Relaxed structures: amorphous Ge33Se34Te21S12

A learned potential made each cell by melting and quenching, and DFT then relaxed it at 0 K.

A cell of the glass, with its volume free (33 Ge, 12 S, 34 Se and 21 Te atoms), relaxed in r2SCAN+rVV10:
100
Lattice="14.4226 0 0 0 14.4226 0 0 0 14.4226" pbc="T T T"
Ge 9.884 3.475 0.038
Se 11.828 5.679 0.037
Ge 4.55 1.982 0.159
Se 5.934 0.023 0.327
Ge 10.245 7.469 0.281
Se 5.705 3.898 0.925
Te 9.913 0.783 0.987
Ge 13.92 5.397 1.332
S 2.702 1.74 1.399
Ge 0.459 8.794 1.595
Se 13.455 10.679 1.568
Ge 9.139 10.264 1.898
Se 13.541 3.259 2.232
Se 10.407 8.341 2.453
Te 2.863 9.299 2.483
Te 6.771 9.895 2.938
Se 14.022 7.048 2.998
Te 3.469 12.806 3.046
Te 10.194 12.264 3.158
Ge 5.223 3.924 3.276
Ge 3.401 0.937 3.384
Te 8.92 1.909 3.526
Ge 12.523 11.204 3.726
Te 7.073 5.667 3.804
Se 10.756 5.399 4.031
S 5.361 1.787 4.064
Te 2.946 4.923 4.136
Ge 12.359 3.711 4.25
Se 13.716 13.193 4.327
S 1.601 1.59 4.574
Te 11.305 1.351 4.733
Ge 1.487 12.308 4.7
Te 1.551 9.703 4.877
S 12.171 9.53 5.09
Ge 8.865 4.269 5.164
Te 3.938 7.087 5.409
Te 7.83 9.187 5.422
S 13.973 4.411 5.698
Se 6.311 13.022 5.657
Ge 1.785 0.851 6.685
Ge 6.434 10.958 6.766
Te 10.503 13.013 6.84
Se 2.227 12.967 6.878
S 8.484 5.525 7.184
Ge 11.27 10.3 7.18
Ge 8.045 13.641 7.249
Se 13.877 1.066 7.334
Te 7.851 1.857 7.319
Se 4.397 9.859 7.309
Se 11.776 6.85 7.424
Ge 13.341 3.368 7.542
Se 0.984 7.84 7.669
S 11.124 3.159 7.848
Te 4.703 5.927 7.897
Se 3.447 1.955 8.025
Se 13.424 11.322 7.989
Ge 10.343 5.222 8.325
Te 8.177 8.362 8.641
Ge 5.534 8.229 8.69
Ge 13.696 6.675 8.797
Se 6.895 12.13 8.962
Ge 0.143 9.603 9.083
Se 4.21 0.144 9.296
Se 14.325 4.45 9.43
Se 6.896 2.623 9.51
Te 12.021 0.101 10.02
Se 10.435 11.064 10.192
Ge 8.173 10.464 10.281
Te 1.976 10.857 10.43
S 1.021 0.941 10.493
Se 13.329 8.151 10.601
Ge 9.05 2.344 10.71
Se 9.856 5.242 10.714
S 5.005 9.052 10.715
Se 2.521 6.308 11.123
S 6.283 5.727 11.27
Ge 3.037 0.54 11.39
Ge 10.42 13.123 11.431
Se 8.221 14.11 11.55
Ge 8.188 7.137 11.74
Ge 13.997 14.202 11.712
Ge 4.658 7.109 11.789
Ge 12.309 5.1 11.867
Te 14.29 11.58 12.026
Se 3.855 2.571 12.39
Se 7.416 10.543 12.599
S 3.264 13.207 12.676
Te 11.841 2.667 12.772
Se 7.776 3.025 12.856
S 10.804 8.905 13.095
Ge 2.024 6.802 13.386
Ge 7.91 0.822 13.711
Se 0.29 8.391 13.679
Ge 9.47 10.555 13.835
Te 11.232 12.521 13.798
Se 14.278 0.235 14.01
Se 8.263 6.347 14.135
Se 4.187 7.548 14.09
Ge 1.434 12.703 14.15
Se 1.312 4.772 14.378

A cell of the glass, with its volume free (33 Ge, 12 S, 34 Se and 21 Te atoms), relaxed in r2SCAN+rVV10:
100
Lattice="14.6502 0 0 0 14.6502 0 0 0 14.6502" pbc="T T T"
Se 8.975 12.576 0.101
Ge 6.824 13.452 0.233
Se 9.472 1.593 0.573
Ge 0.18 12.435 0.589
Ge 11.338 3.144 0.739
Ge 4.089 7.633 0.673
S 0.191 5.31 0.849
Se 13.044 13.97 0.894
Ge 3.042 14.061 1.265
Ge 8.241 3.491 1.35
Se 1.667 1.586 1.617
Se 10.138 4.865 1.84
Se 3.798 5.661 1.978
Se 4.571 9.567 1.982
Se 7.474 6.78 2.169
Ge 14.122 0.892 2.312
S 12.76 2.687 2.402
Se 1.659 12.281 2.384
Ge 1.493 6.092 2.486
Se 1.076 8.394 2.829
Ge 9.997 8.844 2.81
Te 5.92 13.275 2.781
Ge 6.409 8.688 3.159
Te 6.676 2.761 3.279
Te 10.2 14.643 3.259
S 11.943 9.875 3.467
Te 8.197 10.534 3.626
Ge 7.678 0.393 3.805
Ge 2.114 1.796 4.264
Te 0.572 4.536 4.327
Se 10.032 7.145 4.527
Te 14.496 0.379 4.78
Te 4.084 14.568 4.847
Se 5.867 7.433 5.06
Ge 0.57 8.405 5.14
Ge 11.783 8.576 5.295
Te 10.715 12.787 5.253
Te 0.088 10.944 5.415
S 13.415 7.102 5.507
Ge 6.944 11.945 6.243
Se 4.241 4.269 6.277
Ge 2.076 5.26 6.315
Te 7.289 0.243 6.444
Se 2.342 7.603 6.537
Ge 7.646 8.327 6.495
Se 11.083 1.947 6.646
Te 4.294 11.534 6.621
Se 7.649 4.029 6.853
Ge 9.908 14.546 6.945
Se 2.775 0.539 7.105
Se 11.152 9.704 7.311
Ge 8.449 6.173 7.698
Ge 3.209 2.759 7.825
Ge 9.632 3.345 7.898
Se 1.138 3.967 8.085
Te 0.553 11.006 8.098
Se 10.716 5.416 8.196
Te 5.619 7.816 8.401
S 7.55 11.278 8.429
Ge 13.087 9.558 8.712
Ge 5.476 10.469 8.655
Se 13.865 7.316 8.858
Se 10.38 13.593 9.068
Se 12.721 2.174 9.845
S 8.926 2.339 9.79
Se 4.559 2.87 9.791
Te 7.537 6.805 10.102
Ge 10.665 1.003 10.177
Te 6.369 14.156 10.218
S 2.285 14.476 10.253
Te 2.969 6.759 10.587
S 4.461 10.812 10.624
Ge 0.572 7.774 10.734
Se 11.951 10.056 10.784
Ge 4.233 0.772 10.914
S 1.088 9.972 11.056
Se 13.71 13.101 11.139
Ge 6.161 11.918 11.586
Te 8.242 10.431 11.673
Ge 13.861 10.858 11.912
Ge 0.898 14.294 12.002
Ge 12.707 1.99 12.206
Te 2.604 4.736 12.383
Se 10.944 0.4 12.451
Se 13.936 7.012 12.547
Se 0.242 1.661 13.055
Se 4.172 1.271 13.279
Se 12.077 4.001 13.315
Se 9.294 6.948 13.306
S 5.513 7.479 13.588
Se 1.949 12.953 13.663
Te 6.667 1.155 13.756
Ge 1.183 6.343 13.796
Se 5.263 11.978 13.816
S 6.962 4.3 14.306
S 2.195 8.289 14.344
Ge 7.87 10.343 14.373
Te 13.602 10.311 14.438
Ge 7.293 6.506 14.497
Te 10.294 8.881 14.645

A cell of the glass, with its volume free (33 Ge, 12 S, 34 Se and 21 Te atoms), relaxed in r2SCAN+rVV10:
100
Lattice="14.4239 0 0 0 14.4239 0 0 0 14.4239" pbc="T T T"
Te 6.864 6.435 0.119
Ge 3.667 1.424 0.267
Se 5.886 2.271 0.386
Te 14.351 6.008 0.609
Se 11.288 1.466 0.652
Ge 11.792 5.532 0.778
Ge 3.656 7.8 0.834
Te 10.413 7.682 0.949
Se 6.085 12.526 0.944
Se 5.9 8.643 0.982
Te 2.687 11.693 1.036
Ge 8.002 14.029 1.102
Te 0.25 3.32 1.225
Ge 1.802 9.288 1.509
Se 9.837 12.449 1.822
Se 3.542 5.695 1.96
S 8.542 3.563 2.098
Te 13.935 13.501 2.223
Ge 11.421 14.131 2.303
Se 3.421 0.808 2.553
Ge 10.593 2.733 2.551
Te 12.137 9.607 2.567
Ge 5.673 1.634 2.672
S 11.934 4.481 2.818
S 7.419 0.385 3.232
Se 1.158 8.442 3.775
Ge 2.413 6.336 3.931
Ge 13.145 7.463 3.916
Te 7.677 6.788 3.99
Te 6.889 11.375 4.017
Se 5.427 3.487 4.132
Ge 7.682 4.187 4.094
Se 10.918 1.065 4.199
Te 13.921 11.611 4.2
Se 1.248 4.324 4.475
Se 5.212 9.456 4.523
Ge 10.458 9.778 4.863
S 3.146 12.487 4.89
S 3.936 6.793 5.531
Te 11.25 12.329 5.478
S 8.833 3.043 5.658
Se 12.617 8.949 6.068
Ge 3.972 10.77 6.05
Ge 6.676 12.749 6.234
Se 5.507 0.437 6.304
S 1.738 1.168 6.253
S 10.547 5.93 6.406
Ge 8.479 6.844 6.425
Ge 3.313 14.019 6.52
Ge 1.244 4.562 6.843
Te 8.997 13.46 7.005
Se 2.059 9.884 7.106
S 0.671 6.694 7.23
Ge 2.678 7.628 7.198
Ge 11.261 7.686 7.631
Se 13.724 3.499 7.727
Ge 8.293 3.74 7.729
Te 8.992 9.019 7.744
Se 3.316 3.893 7.795
Se 6.917 5.627 7.751
Se 5.49 11.366 7.784
Se 13.052 0.263 8.293
Ge 1.006 0.525 8.305
Se 2.558 13.173 8.621
Te 12.655 12.228 8.717
Se 10.342 3.897 8.933
S 7.267 2.24 9.056
S 3.813 7.419 9.097
Ge 7.792 13.591 9.647
Ge 3.308 5.304 9.684
Te 12.753 7.144 9.683
Ge 0.085 3.471 10.017
S 1.493 1.734 10.143
Ge 9.144 2.415 10.328
Se 8.784 11.303 10.349
Se 10.024 0.201 10.361
Se 1.191 5.418 10.809
Se 6.825 8.042 10.774
Te 1.307 10.691 11.132
Te 5.235 4.48 11.199
Ge 13.439 11.932 11.221
Te 12.634 2.809 11.71
Ge 7.195 10.155 11.789
Se 5.078 11.19 11.755
Te 11.233 7.218 11.994
Se 6.981 0.136 12.08
Se 11.845 10.489 12.298
Ge 5.515 6.796 12.356
Ge 9.871 11.911 12.578
Te 8.805 3.444 12.743
Ge 11.168 4.713 12.823
Se 3.334 7.636 12.901
Se 13.988 13.366 13.087
Se 3.349 14.08 13.093
Ge 9.277 0.13 13.178
Ge 5.503 13.055 13.168
Te 2.011 3.039 13.574
Ge 0.902 11.399 13.587
Se 8.507 10.23 13.733
Se 14.416 9.279 14.417

A cell of the glass, with its volume free (33 Ge, 12 S, 34 Se and 21 Te atoms), relaxed in r2SCAN+rVV10:
100
Lattice="14.5099 0 0 0 14.5099 0 0 0 14.5099" pbc="T T T"
Ge 11.98 10.226 0.33
Se 5.327 10.814 0.283
Se 4.095 14.503 0.348
Ge 13.272 3.028 0.525
Ge 9.96 4.442 0.609
Se 7.699 13.731 0.595
Ge 0.732 0.177 1.028
S 13.051 0.821 0.997
Se 8.805 2.402 1.05
Se 10.953 12.175 1.191
Se 0.759 12.329 1.608
Ge 7.577 5.99 1.903
S 5.463 6.706 1.921
Se 2.17 5.117 2.317
Te 13.053 8.892 2.323
S 1.686 1.454 2.54
Se 13.604 4.256 2.473
Ge 7.657 3.632 2.711
Te 11.054 5.693 2.656
Ge 5.339 11.22 2.662
Se 5.384 2.974 2.877
Te 9.099 7.669 3.011
Ge 4.394 5.136 3.103
Te 3.445 9.495 3.093
Se 7.553 10.568 3.295
Se 5.076 13.496 3.339
Ge 14.151 1.975 3.611
Ge 0.338 11.985 3.94
Te 12.559 10.762 4.254
S 8.929 14.112 4.335
S 9.023 3.509 4.499
Ge 1.747 5.107 4.665
Ge 6.805 13.645 4.993
Te 2.166 10.552 5.202
Se 14.399 14.024 5.194
S 3.872 5.569 5.295
Te 14.381 6.727 5.407
Ge 8.745 1.543 5.496
Se 1.122 2.994 5.633
Ge 7.362 10.175 5.626
Se 6.478 1.19 6.141
Ge 3.641 2.309 6.068
S 6.145 8.378 6.181
Se 9.633 9.704 6.159
Te 12.821 4.575 6.39
Se 3.508 14.251 6.647
Se 6.48 12.052 6.741
Te 10.633 6.259 6.841
Te 11.849 13.226 6.921
Ge 1.269 13.723 7.102
Te 10.53 1.934 7.411
Te 7.005 4.422 7.398
S 0.784 11.652 7.811
Ge 9.51 4.241 8.072
Ge 9.705 10.638 8.34
Se 9.7 13.014 8.285
Ge 5.778 8.817 8.356
Se 3.47 3.071 8.611
Se 3.795 10.143 8.585
Se 0.613 0.752 8.79
Se 1.282 6.951 8.775
Ge 13.285 12.114 8.834
S 5.076 6.842 9.169
Ge 5.807 3.166 9.326
Ge 3.563 0.588 9.403
Te 12.026 9.874 9.352
S 6.173 0.951 9.472
Te 7.554 10.157 9.819
Ge 2.507 8.654 9.911
Se 14.267 3.892 10.075
Te 8.979 7.122 10.411
Te 9.956 4.536 10.598
Se 0.748 10.138 10.552
Ge 14.458 13.688 10.553
Ge 0.722 5.923 10.851
Ge 6.465 6.502 10.924
Te 9.331 0.769 11.75
Te 9.955 12.622 11.669
Se 5.881 12.979 11.688
Ge 6.618 0.864 11.825
Te 6.154 4.022 11.764
Se 13.325 0.75 11.944
Se 2.758 1.856 11.86
Ge 0.437 2.509 11.858
Se 1.786 12.756 11.866
Se 2.782 5.456 11.958
Ge 3.322 7.761 12.084
Te 13.35 7.005 12.342
Se 5.62 8.029 12.574
Ge 0.179 9.194 12.653
Se 10.564 9.062 13.328
Ge 2.19 0.046 13.404
S 13.572 10.96 13.402
Se 11.59 3.779 13.53
Se 0.763 3.539 13.944
Se 2.213 8.899 13.858
Ge 5.729 13.02 13.998
Ge 9.161 12.128 14.116
Te 8.211 9.711 14.194
S 8.35 5.782 14.28

A cell of the glass, with its volume free (33 Ge, 12 S, 34 Se and 21 Te atoms), relaxed in r2SCAN+rVV10:
100
Lattice="14.33 0 0 0 14.33 0 0 0 14.33" pbc="T T T"
Se 11.656 11.025 0.011
Ge 8.27 4.384 0.107
S 11.092 0.618 0.349
Ge 13.795 7.244 0.629
Se 4.569 12.376 0.677
Te 2.298 2.212 0.84
Se 0.723 10.01 1.285
Se 8.245 12.571 1.342
Se 1.642 6.316 1.389
Se 4.79 8.683 1.69
Ge 4.683 2.822 1.759
Ge 2.414 8.462 1.968
Ge 11.958 4.52 2.054
Se 5.126 5.115 2.217
S 13.976 13.436 2.195
Ge 12.055 0.232 2.282
Ge 9.451 4.508 2.27
Ge 8.143 9.916 2.364
S 10.457 9.411 2.781
Ge 1.258 2.234 3.352
Te 8.985 2.234 3.448
Te 12.865 6.608 3.355
Se 5.11 1.382 3.584
Te 12.814 2.437 3.57
Te 2.623 12.609 3.559
S 8.794 6.153 3.658
Se 10.845 13.138 3.758
Ge 10.477 7.596 4.029
Ge 13.132 12.533 4.095
S 2.424 8.692 4.229
Se 13.457 10.255 4.478
Se 1.519 4.257 4.623
Ge 6.735 2.783 4.733
Se 8.039 10.569 4.691
Te 5.529 5.063 4.761
Te 5.521 10.904 4.816
Ge 1.654 0.285 4.91
Ge 1.479 10.644 4.9
Se 13.93 13.891 5.896
Te 0.559 7.262 6.262
Se 5.358 12.954 6.284
Se 10.398 8.123 6.399
Te 8.282 13.962 6.497
Te 2.975 1.207 6.942
Ge 1.609 3.424 6.879
Se 10.814 4.349 6.864
S 4.492 7.927 7.005
Se 2.26 10.891 7.142
Te 7.045 1.971 7.174
Se 7.134 5.882 7.284
Ge 9.501 6.186 7.524
Ge 2.407 8.543 7.568
Te 10.87 0.085 7.697
Te 13.861 2.334 8.102
S 2.902 4.808 8.079
Se 7.449 10.19 8.185
Se 13.088 10.954 8.3
Se 13.722 6.397 8.382
Ge 10.694 11.166 8.411
Ge 6 12.103 8.519
Ge 5.49 8.96 8.743
Ge 13.474 13.254 8.882
Ge 11.68 3.542 8.966
Ge 1.482 5.925 9.452
Ge 7.226 5.894 9.673
S 2.217 8.036 9.735
S 9.414 6.499 9.766
Te 4.108 10.883 9.813
Se 1.527 13.289 9.827
Te 10.203 1.604 9.893
Te 6.848 14.06 10.024
Se 6.655 3.654 10.336
Se 5.68 7.414 10.548
Ge 1.723 2.718 10.616
Se 10.341 10.183 10.673
Se 12.566 4.876 10.774
S 1.522 4.983 11.436
Se 12.436 13.285 11.397
Se 14.077 9.65 11.759
Ge 0.445 13.819 11.802
Ge 12.118 10.976 11.97
Se 0.102 1.743 12.338
Se 3.571 2.044 12.255
Ge 5.277 3.633 12.293
S 9.188 13.148 12.358
Te 5.316 13.538 12.394
Se 3.173 9.338 12.744
Ge 11.294 5.099 12.784
Se 9.79 3.298 12.908
Se 6.947 9.97 13.055
Ge 1.255 10.587 13.329
Te 4.603 5.789 13.429
Ge 7.347 12.302 13.381
Te 7.425 6.61 13.491
S 1.353 12.806 13.581
Te 10.41 7.214 13.872
Ge 4.853 10.245 14.204
Te 6.649 2.286 14.257
Se 13.206 4.553 14.328
Ge 10.206 12.894 14.314

A cell of the glass, with its volume free (33 Ge, 12 S, 34 Se and 21 Te atoms), relaxed in r2SCAN+rVV10:
100
Lattice="14.3864 0 0 0 14.3864 0 0 0 14.3864" pbc="T T T"
Ge 4.26 1.046 0.239
Ge 3.995 7.18 0.203
Se 6.939 10.386 0.352
Ge 5.32 4.498 0.519
S 12.656 3.951 0.695
S 5.442 13.712 0.866
Ge 8.384 2.502 1.05
S 3.274 5.211 1.069
Se 3.395 9.08 1.499
Se 8.986 13.433 1.6
S 12.598 12.394 1.732
S 1.66 12.6 1.71
Ge 12.178 2.04 1.975
Se 0.403 6.935 2.051
Ge 14.275 14.233 2.119
Se 10.307 9.775 2.255
Se 6.69 4.023 2.44
Ge 7.947 9.7 2.365
Te 3.133 1.781 2.474
Ge 10.541 12.082 2.712
Se 7.384 7.465 2.826
Se 9.914 2.417 3.115
Ge 4.599 13.726 3.079
Se 11.346 6.223 3.52
Se 13.814 3.121 3.639
Ge 13.626 5.461 3.551
Ge 5.304 2.526 3.81
S 7.057 11.037 3.936
Se 6.519 0.627 4.293
Ge 10.421 4.319 4.55
Se 13.875 14.278 4.544
Te 4.032 8.041 4.687
Te 13.118 10.017 4.775
Ge 1.363 8.086 5.029
Se 10.367 12.677 5.022
Se 2.172 11.552 5.094
Ge 7.821 7.451 5.166
Te 4.034 3.979 5.474
Se 0.482 5.839 5.504
Ge 8.659 11.051 5.501
Ge 14.326 12.184 5.538
Te 8.14 4.888 5.703
Se 9.599 8.894 5.859
Te 3.423 13.603 6.065
Te 11.918 3.141 6.283
Ge 5.019 10.718 6.62
Te 5.818 7.91 6.833
Se 7.263 12.055 7.193
Se 1.122 2.183 7.381
Te 12.976 9.008 7.398
Te 5.378 2.597 7.631
Te 9.587 2.565 7.709
Te 1.381 8.778 7.675
S 3.021 5.698 7.885
Te 10.378 14.327 7.909
Ge 1.627 14.274 7.966
Te 14.052 12.6 8.095
Te 9.177 6.546 8.597
Ge 4.708 13.713 8.744
Se 13.947 5.081 9.009
Se 10.34 10.651 9.037
Se 4.378 11.093 8.979
Ge 4.175 4.317 9.203
Ge 8.149 11.491 9.416
Ge 1.66 6.657 9.488
Ge 0.731 2.956 9.58
S 2.759 14.273 9.864
Ge 10.068 8.485 10.116
Te 6.419 1.08 10.239
Se 10.562 0.093 10.489
S 13.635 1.604 10.491
Te 6.486 9.829 10.529
Te 7.947 5.061 10.566
Se 5.507 5.732 10.618
Te 12.651 8.341 10.604
Ge 8.319 13.702 10.587
Se 2.642 3.516 10.892
Ge 12.999 5.79 11.113
Se 11.167 4.363 11.554
Te 8.644 8.797 12.213
S 3.096 7.82 12.645
Se 2.956 11.433 12.704
Se 13.998 13.232 12.709
Se 7.325 13.512 12.744
Se 0.284 5.638 12.79
Ge 13.826 1.558 12.858
Se 10.594 11.238 13.078
S 2.599 0.578 13.189
Se 5.47 2.702 13.358
Te 11.104 1.064 13.491
Ge 2.21 9.502 13.826
Se 14.229 9.489 13.837
Ge 11.027 4.856 13.92
Ge 1.751 13.026 13.941
Ge 11.906 13.05 13.984
Se 6.225 6.543 14.107
Ge 8.573 12.039 14.088
Se 11.346 7.225 14.187
Ge 13.71 7.189 14.347
S 8.901 4.55 14.379
